Relaxed structures: ZrCr6P4

One point defect at a time was put into ZrCr6P4: Zr-on-Cr antisite (11-fold site); C interstitial. The perfect cell has 33 atoms. Its lattice was held, and the atoms relaxed.

ZrCr6P4 (P-6m2), relaxed in r2SCAN:
{"group": "P-6m2", "cell": {"a": 7.024, "c": 3.181}, "sites": [["Cr", "3j", 0.5372, 0.0743, 0], ["Cr", "3k", 0.2002, 0.4005, 0.5], ["P", "1c", "1/3", "2/3", 0], ["P", "3k", 0.3662, 0.1831, 0.5], ["Zr", "1a", 0, 0, 0]]}

A neutral Zr-on-Cr antisite (11-fold site) in ZrCr6P4 (P-6m2), 33-atom cell, spin-polarized, relaxed in r2SCAN:
33
Lattice="3.5121 6.0831 -3.1815 3.5121 -6.0831 -3.1815 -7.0242 0 -3.1815" pbc="T T T"
P 1.903 0.962 -7.88
Cr -2.09 2.822 -6.454
Zr -1.348 -3.277 -6.363
Cr -3.471 0.459 -6.397
Cr 1.432 -3.228 -6.304
P 3.521 -2.035 -6.29
Zr -0.034 -0.021 -6.337
Cr 3.535 0.399 -6.272
P -5.168 0.987 -4.856
P 1.528 -5.017 -4.764
Cr -3.512 -3.655 -4.784
Cr -4.957 -1.249 -4.819
Cr -2.131 -1.168 -4.804
Cr 4.922 -1.214 -4.761
P 5.167 1.073 -4.772
P -1.915 1.185 -4.78
P 1.884 1.155 -4.761
Cr 0.006 2.477 -4.787
P 3.454 3.874 -4.783
P -3.394 3.954 -4.846
Cr -1.326 4.821 -4.772
Cr 1.37 4.839 -4.758
Cr 3.458 -3.653 -4.74
P 0.073 -2.101 -4.688
Cr 2.115 -1.166 -4.726
Cr -1.381 -3.262 -3.259
P -3.502 -2.032 -3.255
Zr 3.513 -6.044 -3.208
P 3.449 -1.991 -3.181
Zr -0.08 0.046 -3.181
Cr -3.512 0.374 -3.241
Cr 1.379 -3.307 -3.147
Cr 2.135 2.827 -3.104

A neutral Zr-on-Cr antisite (11-fold site) in ZrCr6P4 (P-6m2), 33-atom cell, spin-polarized, relaxed in PBEsol (doubtful):
33
Lattice="3.4986 6.0597 -3.1554 3.4986 -6.0597 -3.1554 -6.9972 0 -3.1554" pbc="T T T"
P 1.879 1.025 -7.762
Zr -1.367 -3.25 -6.311
Zr -0.071 -0.057 -6.285
Cr 3.566 0.449 -6.273
Cr -2.105 2.747 -6.348
Cr 2.158 2.821 -6.26
P 0.021 4.049 -6.284
P -3.446 3.92 -4.86
Cr 3.469 -3.615 -4.759
Cr 2.107 -1.203 -4.786
Cr 4.883 -1.212 -4.795
P -5.055 1.009 -4.842
P 1.887 1.084 -4.759
Cr -0.012 2.409 -4.76
P 1.549 -4.864 -4.721
Cr -3.506 -3.623 -4.671
Cr -4.902 -1.223 -4.68
Cr -2.132 -1.197 -4.707
P -2.01 1.09 -4.745
P 5.142 1.071 -4.733
P 3.504 3.883 -4.707
Cr -1.379 4.836 -4.733
Cr 1.406 4.865 -4.706
P 0.098 -2.187 -4.624
Cr 3.535 0.42 -3.302
Cr -2.101 2.813 -3.264
Zr 3.513 -5.97 -3.181
P 3.407 -1.967 -3.155
Zr -0.095 0.055 -3.155
Cr 2.134 2.78 -3.206
P 0.002 4.017 -3.183
Cr 1.404 -3.271 -3.009
Cr -3.487 0.413 -3.046

A neutral C interstitial in ZrCr6P4 (P-6m2), 33-atom cell, spin-polarized, relaxed in r2SCAN:
{"group": "R32", "cell": {"a": 12.166, "c": 9.544}, "sites": [["C", "3a", 0, 0, 0], ["Cr", "9d", 0, 0.5332, 0], ["Cr", "9e", 0, 0.8687, 0.5], ["Cr", "18f", 0.0005, 0.8708, 0.1578], ["Cr", "18f", 0.0017, 0.534, 0.336], ["P", "9d", 0, 0.1681, 0], ["P", "9e", 0, 0.6678, 0.5], ["P", "18f", 0.0008, 0.1513, 0.3294], ["Zr", "9e", 0, 0.3254, 0.5]]}

A neutral C interstitial in ZrCr6P4 (P-6m2), 33-atom cell, spin-polarized, relaxed in PBEsol:
{"group": "R32", "cell": {"a": 12.119, "c": 9.466}, "sites": [["C", "3a", 0, 0, 0], ["Cr", "9d", 0, 0.5331, 0], ["Cr", "9e", 0, 0.8751, 0.5], ["Cr", "18f", 0.0016, 0.8739, 0.1461], ["Cr", "18f", 0.0056, 0.5362, 0.3379], ["P", "9d", 0, 0.1749, 0], ["P", "9e", 0, 0.6693, 0.5], ["P", "18f", 0.0015, 0.1445, 0.3231], ["Zr", "9e", 0, 0.3124, 0.5]]}
